Relaxed structures from a DFT study of Mn substituting for Co at the Σ11 (113)[1-10] symmetric tilt grain boundary in fluorite CoSi2

They can include metastable forms and reference structures, such as a clean host or a free molecule. Learned potentials proposed many of the starting structures, and made any amorphous part.

A slab (60 Co and 120 Si atoms, net moment 0.8 μB), relaxed in r2SCAN with the first 26 atoms held:
180
Lattice="9.3966 6.233 0 -5.638 6.233 0 0 0 36.9" pbc="T T F"
Si 1.898 6.158 16.86
Si 3.777 12.391 16.86
Si -1.894 6.297 16.988
Si 5.623 6.297 16.988
Co -0.006 2.196 17.152
Co 1.874 8.429 17.152
Si -3.769 4.502 17.34
Si 3.748 4.502 17.34
Si -0.004 4.662 17.339
Si 1.875 10.895 17.339
Co -3.834 6.801 18.39
Co 3.683 6.801 18.39
Co 0.057 6.857 18.439
Co 7.574 6.857 18.439
Si -1.757 2.994 18.504
Si 1.75 2.966 18.503
Si 0.123 9.226 18.504
Si 3.63 9.199 18.503
Si -3.775 4.689 19.567
Si 3.742 4.689 19.567
Si 0.009 4.753 19.599
Si 1.889 10.986 19.599
Si -1.894 6.41 19.857
Si 5.624 6.41 19.857
Si 0.006 0.122 19.954
Si 1.886 6.355 19.954
Si 0.026 3.269 6.461
Si 7.616 5.488 6.56
Co 0.021 5.512 6.866
Si 7.632 7.918 7.186
Si 1.819 1.776 7.252
Si 0.012 7.746 7.334
Si 3.758 7.834 7.286
Co 3.623 10.249 7.603
Si 5.672 6.1 7.933
Si 1.886 6.117 7.969
Si -5.519 6.237 8.018
Si -1.814 6.151 7.975
Co 5.649 8.372 8.244
Co -1.898 8.404 8.312
Co 1.913 8.397 8.342
Co 0.005 2.151 8.559
Si -3.732 4.362 8.714
Si 3.747 4.414 8.697
Si 0.008 4.401 8.803
Si 1.814 10.61 8.88
Si -1.911 2.714 9.608
Si 1.903 2.739 9.642
Si 3.804 8.914 9.636
Si -0.021 8.952 9.563
Co -1.936 5.006 9.914
Co 5.606 5.01 9.923
Co 1.908 5.016 9.962
Co 3.78 11.193 9.952
Si 5.642 7.275 10.339
Si -1.895 7.278 10.353
Si 1.876 7.276 10.36
Si 0 0.989 10.473
Si -0.016 5.58 11.114
Si 7.508 5.574 11.146
Si -3.771 5.566 11.184
Si 3.762 5.567 11.17
Co 1.896 1.586 11.633
Co -0.007 7.832 11.566
Co 3.761 7.82 11.601
Co 7.485 7.819 11.611
Si -1.898 3.872 11.959
Si 1.892 3.87 11.974
Si 5.622 3.879 11.959
Si 3.767 10.103 11.982
Si -0.013 2.162 12.8
Si -1.866 8.394 12.819
Si 1.87 8.39 12.79
Si 5.627 8.387 12.825
Co -0.008 4.471 13.104
Co 1.874 10.696 13.123
Co -3.76 4.447 13.181
Co 3.759 4.452 13.178
Si -3.761 6.711 13.628
Si 0.004 6.724 13.592
Si 3.747 6.715 13.611
Si 7.514 6.717 13.622
Si -1.873 5.026 14.346
Si 1.864 5.029 14.337
Si 5.643 5.026 14.345
Si 3.746 11.259 14.346
Co -0.005 1.047 14.876
Co -1.872 7.262 14.882
Co 1.872 7.279 14.875
Co 5.631 7.261 14.886
Si 3.763 3.312 15.134
Si -0.012 3.358 15.058
Si 5.64 9.544 15.137
Si 1.871 9.584 15.063
Si 1.949 1.595 16.057
Si -0.08 7.85 16.076
Si 3.822 7.828 16.059
Si 7.434 7.85 16.074
Co -1.855 3.93 16.399
Co 1.845 3.88 16.379
Co 5.66 3.929 16.4
Co 3.725 10.112 16.385
Co 1.869 4.016 20.518
Co -1.876 4.078 20.499
Co 5.641 4.078 20.498
Co 3.748 10.249 20.518
Si 1.878 1.738 20.759
Si -0.006 8 20.758
Si 3.758 7.971 20.759
Si 7.511 8 20.758
Si -0.013 3.453 21.745
Si 3.764 3.459 21.744
Si 1.866 9.686 21.745
Si 5.644 9.692 21.744
Co -0.004 1.18 21.95
Co -1.882 7.415 21.93
Co 1.876 7.413 21.95
Co 5.636 7.415 21.93
Si -1.888 5.171 22.521
Si 1.877 5.163 22.51
Si 5.63 5.171 22.52
Si 3.756 11.396 22.509
Si -3.758 6.848 23.203
Si 3.76 6.848 23.203
Si -0.007 6.861 23.22
Si 7.51 6.861 23.22
Co -3.765 4.593 23.724
Co -0.001 4.601 23.704
Co 3.753 4.593 23.724
Co 1.878 10.834 23.704
Si -0.01 2.301 24.013
Si -1.891 8.521 24.03
Si 1.869 8.535 24.013
Si 5.626 8.521 24.03
Si -1.874 4.027 24.89
Si 1.869 4.009 24.886
Si 5.643 4.027 24.89
Si 3.748 10.242 24.886
Co 1.843 1.704 25.224
Co 3.723 7.937 25.224
Co 0.012 7.976 25.238
Co 7.529 7.976 25.238
Si -3.77 5.705 25.712
Si 0.033 5.728 25.675
Si 3.747 5.705 25.711
Si 7.55 5.728 25.675
Si -1.886 7.407 26.418
Si 5.631 7.407 26.418
Si -0.024 1.166 26.504
Si 1.855 7.399 26.504
Co 1.842 5.125 26.945
Co -1.815 5.177 26.905
Co 5.702 5.177 26.905
Co 3.722 11.358 26.945
Si 1.807 2.823 27.176
Si -1.876 2.875 27.232
Si 0.004 9.108 27.232
Si 3.686 9.056 27.176
Si -3.681 4.614 28.015
Si 3.836 4.613 28.015
Si -0.067 4.549 28.166
Si 1.812 10.782 28.166
Co -1.945 8.6 28.336
Co 5.573 8.6 28.336
Co -0.044 2.296 28.575
Co 1.836 8.529 28.575
Si 0.014 0.059 28.932
Si -1.862 6.332 28.939
Si 1.893 6.292 28.932
Si 5.655 6.332 28.939
Co 1.912 3.969 29.23
Co 3.791 10.202 29.231
Si -0.125 8.046 29.568
Si 7.392 8.045 29.568
Si 1.913 1.697 29.656
Si 3.792 7.93 29.657
Co -3.76 5.688 29.97
Co 3.758 5.688 29.97
Si 3.921 3.503 30.416
Si 5.8 9.736 30.417

A slab (59 Co, 1 Mn and 120 Si atoms, net moment 3.1 μB), relaxed in r2SCAN with the first 26 atoms held:
180
Lattice="9.3966 6.233 0 -5.638 6.233 0 0 0 36.9" pbc="T T F"
Si 1.898 6.158 16.86
Si 3.777 12.391 16.86
Si -1.894 6.297 16.988
Si 5.623 6.297 16.988
Co -0.006 2.196 17.152
Co 1.874 8.429 17.152
Si -3.769 4.502 17.34
Si 3.748 4.502 17.34
Si -0.004 4.662 17.339
Si 1.875 10.895 17.339
Co -3.834 6.801 18.39
Co 3.683 6.801 18.39
Co 0.057 6.857 18.439
Co 7.574 6.857 18.439
Si -1.757 2.994 18.504
Si 1.75 2.966 18.503
Si 0.123 9.226 18.504
Si 3.63 9.199 18.503
Si -3.775 4.689 19.567
Si 3.742 4.689 19.567
Si 0.009 4.753 19.599
Si 1.889 10.986 19.599
Si -1.894 6.41 19.857
Si 5.624 6.41 19.857
Si 0.006 0.122 19.954
Si 1.886 6.355 19.954
Si -0.012 3.316 6.451
Si 7.534 5.603 6.516
Co 0.017 5.54 6.868
Si 1.807 1.85 7.24
Si 7.596 7.981 7.177
Si 3.754 7.706 7.308
Si 0.012 7.768 7.334
Mn 3.689 10.205 7.352
Si 5.648 6.138 7.94
Si 0.058 0.041 8
Si -1.815 6.138 7.994
Si 1.878 6.134 7.978
Co -1.913 8.397 8.305
Co 5.638 8.405 8.27
Co 1.913 8.425 8.351
Co -0.004 2.176 8.537
Si -3.679 4.399 8.722
Si 3.731 4.387 8.749
Si 0.011 4.422 8.809
Si 1.796 10.645 8.829
Si -1.914 2.723 9.618
Si 1.889 2.741 9.649
Si 3.796 8.909 9.649
Si -0.021 8.953 9.563
Co 5.597 5.016 9.905
Co 3.771 11.191 9.887
Co -1.909 5.013 9.953
Co 1.909 5.024 9.966
Si 5.641 7.282 10.348
Si -1.891 7.284 10.358
Si 1.876 7.284 10.365
Si -0.001 0.995 10.451
Si -0.005 5.589 11.132
Si 7.511 5.567 11.123
Si -3.781 5.56 11.166
Si 3.764 5.569 11.18
Co 1.891 1.581 11.626
Co -0.006 7.843 11.571
Co 3.761 7.822 11.608
Co 7.492 7.81 11.608
Si -1.893 3.864 11.972
Si 1.89 3.871 11.976
Si 5.621 3.888 11.952
Si 3.765 10.111 11.956
Si -0.011 2.159 12.8
Si -1.871 8.391 12.819
Si 1.871 8.393 12.794
Si 5.631 8.384 12.824
Co -0.004 4.468 13.116
Co 1.876 10.701 13.111
Co -3.766 4.445 13.171
Co 3.757 4.448 13.181
Si -3.762 6.708 13.625
Si 0.004 6.725 13.593
Si 3.748 6.715 13.613
Si 7.516 6.717 13.622
Si -1.877 5.025 14.344
Si 1.867 5.03 14.342
Si 5.644 5.025 14.342
Si 3.745 11.259 14.34
Co -0.004 1.045 14.877
Co -1.874 7.26 14.883
Co 1.872 7.281 14.877
Co 5.633 7.26 14.886
Si 3.762 3.31 15.136
Si -0.011 3.355 15.062
Si 5.639 9.545 15.133
Si 1.871 9.588 15.057
Si 1.949 1.595 16.057
Si 3.823 7.829 16.058
Si 7.434 7.85 16.075
Si -0.08 7.85 16.075
Co -1.857 3.93 16.398
Co 1.846 3.879 16.382
Co 5.661 3.93 16.398
Co 3.724 10.113 16.382
Co 1.869 4.016 20.517
Co -1.876 4.079 20.499
Co 5.641 4.079 20.499
Co 3.748 10.249 20.518
Si 1.878 1.738 20.759
Si -0.006 8 20.758
Si 3.758 7.971 20.759
Si 7.511 8 20.758
Si -0.013 3.453 21.745
Si 3.764 3.459 21.744
Si 1.866 9.686 21.745
Si 5.643 9.692 21.744
Co -0.004 1.18 21.95
Co -1.882 7.415 21.931
Co 1.876 7.413 21.95
Co 5.636 7.415 21.93
Si -1.888 5.171 22.521
Si 1.877 5.163 22.509
Si 5.63 5.171 22.52
Si 3.756 11.396 22.509
Si -3.758 6.849 23.203
Si 3.76 6.849 23.203
Si -0.007 6.861 23.22
Si 7.511 6.861 23.22
Co -3.765 4.593 23.724
Co -0.001 4.601 23.703
Co 3.753 4.593 23.724
Co 1.878 10.834 23.703
Si -0.01 2.301 24.013
Si -1.891 8.521 24.03
Si 1.87 8.535 24.013
Si 5.626 8.521 24.03
Si -1.874 4.027 24.89
Si 1.869 4.009 24.886
Si 5.643 4.027 24.89
Si 3.748 10.242 24.886
Co 1.843 1.705 25.225
Co 3.723 7.938 25.225
Co 0.012 7.976 25.238
Co 7.529 7.976 25.238
Si -3.77 5.705 25.711
Si 0.033 5.728 25.675
Si 3.747 5.705 25.711
Si 7.55 5.728 25.675
Si -1.886 7.407 26.418
Si 5.631 7.407 26.418
Si -0.024 1.166 26.504
Si 1.855 7.399 26.504
Co 1.842 5.125 26.945
Co -1.815 5.176 26.904
Co 5.702 5.176 26.904
Co 3.721 11.358 26.945
Si 1.808 2.824 27.177
Si -1.876 2.875 27.232
Si 0.004 9.108 27.232
Si 3.687 9.057 27.177
Si -3.681 4.613 28.015
Si 3.836 4.613 28.015
Si -0.067 4.549 28.167
Si 1.812 10.782 28.167
Co -1.944 8.598 28.337
Co 5.573 8.598 28.337
Co -0.043 2.297 28.575
Co 1.836 8.53 28.575
Si 0.012 0.059 28.933
Si -1.862 6.331 28.939
Si 1.891 6.292 28.933
Si 5.655 6.331 28.939
Co 1.912 3.968 29.231
Co 3.792 10.201 29.231
Si -0.124 8.045 29.567
Si 7.393 8.045 29.567
Si 1.912 1.696 29.654
Si 3.791 7.929 29.654
Co -3.76 5.688 29.97
Co 3.757 5.688 29.97
Si 3.923 3.503 30.416
Si 5.802 9.736 30.416

A slab (59 Co, 1 Mn and 120 Si atoms, net moment 2.6 μB), relaxed in r2SCAN with the first 26 atoms held:
180
Lattice="9.3966 6.233 0 -5.638 6.233 0 0 0 36.9" pbc="T T F"
Si 1.898 6.158 16.86
Si 3.777 12.391 16.86
Si -1.894 6.297 16.988
Si 5.623 6.297 16.988
Co -0.006 2.196 17.152
Co 1.874 8.429 17.152
Si -3.769 4.502 17.34
Si 3.748 4.502 17.34
Si -0.004 4.662 17.339
Si 1.875 10.895 17.339
Co -3.834 6.801 18.39
Co 3.683 6.801 18.39
Co 0.057 6.857 18.439
Co 7.574 6.857 18.439
Si -1.757 2.994 18.504
Si 1.75 2.966 18.503
Si 0.123 9.226 18.504
Si 3.63 9.199 18.503
Si -3.775 4.689 19.567
Si 3.742 4.689 19.567
Si 0.009 4.753 19.599
Si 1.889 10.986 19.599
Si -1.894 6.41 19.857
Si 5.624 6.41 19.857
Si 0.006 0.122 19.954
Si 1.886 6.355 19.954
Si -0.447 3.452 6.411
Si 1.8 9.541 6.486
Co 7.515 5.568 6.844
Co 0.017 5.573 6.881
Si 0.069 7.885 7.229
Si 7.56 7.867 7.197
Si 1.863 1.355 7.283
Si 3.663 8.039 7.252
Mn 1.876 3.824 7.373
Si 1.943 6.27 7.857
Si -1.846 6.124 7.964
Si 5.702 6.155 7.979
Si 3.709 12.428 7.971
Co -1.928 8.414 8.287
Co 5.617 8.402 8.287
Co 0.065 2.248 8.407
Co 1.873 8.433 8.574
Si 3.853 4.429 8.695
Si -3.762 4.386 8.777
Si -0.091 4.482 8.835
Si 1.888 10.672 8.786
Si -1.895 2.718 9.567
Si -0.056 8.954 9.604
Si 3.787 8.978 9.632
Si 1.899 2.68 9.686
Co 1.909 4.967 9.849
Co 5.613 5.019 9.938
Co 3.788 11.265 9.933
Co -1.935 5.017 9.963
Si 5.634 7.293 10.347
Si -0.005 1.053 10.389
Si 1.878 7.217 10.438
Si -1.885 7.28 10.356
Si 0.006 5.57 11.125
Si 7.511 5.582 11.126
Si -3.773 5.575 11.199
Si 3.743 5.564 11.154
Co 1.886 1.591 11.629
Co -0.022 7.811 11.603
Co 3.771 7.817 11.614
Co 7.505 7.832 11.581
Si 1.887 3.891 11.945
Si -1.9 3.877 11.973
Si 5.628 3.869 11.962
Si 3.769 10.112 11.962
Si -0.012 2.161 12.799
Si -1.88 8.387 12.829
Si 1.871 8.392 12.793
Si 5.642 8.39 12.82
Co 0.002 4.471 13.112
Co 1.878 10.7 13.113
Co -3.768 4.443 13.19
Co 3.752 4.45 13.162
Si -3.769 6.712 13.625
Si -0.001 6.719 13.623
Si 3.754 6.712 13.618
Si 7.52 6.721 13.6
Si -1.874 5.025 14.343
Si 1.869 5.028 14.341
Si 5.641 5.022 14.339
Si 3.742 11.262 14.343
Co -0.009 1.049 14.879
Co -1.882 7.263 14.889
Co 1.876 7.28 14.874
Co 5.641 7.257 14.881
Si 3.76 3.317 15.129
Si -0.008 3.358 15.059
Si 5.641 9.54 15.14
Si 1.868 9.59 15.06
Si 1.945 1.596 16.061
Si 3.827 7.827 16.055
Si 7.434 7.85 16.077
Si -0.082 7.851 16.076
Co -1.856 3.93 16.399
Co 1.845 3.88 16.381
Co 5.66 3.93 16.396
Co 3.724 10.112 16.383
Co 1.869 4.016 20.518
Co -1.877 4.078 20.498
Co 5.641 4.078 20.5
Co 3.748 10.25 20.517
Si 1.877 1.738 20.764
Si -0.005 7.999 20.758
Si 3.76 7.971 20.758
Si 7.512 7.999 20.759
Si -0.013 3.453 21.746
Si 3.763 3.46 21.745
Si 1.868 9.688 21.747
Si 5.643 9.691 21.742
Co -1.881 7.416 21.931
Co 1.878 7.413 21.946
Co 5.636 7.414 21.931
Co -0.005 1.179 21.952
Si -1.888 5.171 22.519
Si 1.879 5.162 22.513
Si 5.631 5.171 22.522
Si 3.753 11.396 22.51
Si 3.761 6.847 23.204
Si -3.758 6.854 23.214
Si -0.004 6.856 23.212
Si 7.509 6.859 23.22
Co -3.768 4.593 23.718
Co 0.001 4.597 23.702
Co 3.755 4.596 23.728
Co 1.875 10.835 23.71
Si -0.011 2.299 24.017
Si -1.893 8.526 24.029
Si 1.878 8.536 24.005
Si 5.628 8.52 24.028
Si -1.875 4.011 24.873
Si 1.87 4.006 24.896
Si 5.64 4.032 24.899
Si 3.748 10.244 24.886
Co 1.839 1.721 25.239
Co 3.728 7.937 25.222
Co 0.023 7.978 25.221
Co 7.526 7.964 25.242
Si -3.779 5.711 25.701
Si 0.025 5.726 25.675
Si 3.752 5.698 25.726
Si 7.535 5.721 25.691
Si -1.884 7.372 26.37
Si 5.628 7.408 26.43
Si -0.017 1.17 26.506
Si 1.862 7.411 26.499
Co -1.828 5.147 26.869
Co 1.844 5.141 26.941
Co 5.678 5.173 26.936
Co 3.721 11.359 26.945
Si -1.872 2.87 27.234
Si 0.043 9.112 27.217
Si 3.697 9.063 27.169
Si 1.805 2.852 27.259
Si -3.678 4.648 28.019
Si -0.021 4.528 28.138
Si 3.772 4.563 28.076
Si 1.81 10.784 28.174
Co -1.88 8.547 28.25
Co 5.572 8.631 28.34
Co -0.055 2.276 28.58
Co 1.874 8.534 28.578
Si 0.04 0.058 28.929
Si -1.825 6.307 28.913
Si 1.964 6.282 28.867
Si 5.64 6.37 28.906
Co 3.789 10.209 29.232
Si 1.985 1.792 29.608
Si -0.108 8.093 29.561
Si 7.389 8.059 29.578
Si 3.789 7.931 29.686
Co -3.73 5.728 29.963
Co 3.786 5.678 30.02
Si 3.727 3.406 30.363
Si 5.818 9.773 30.393
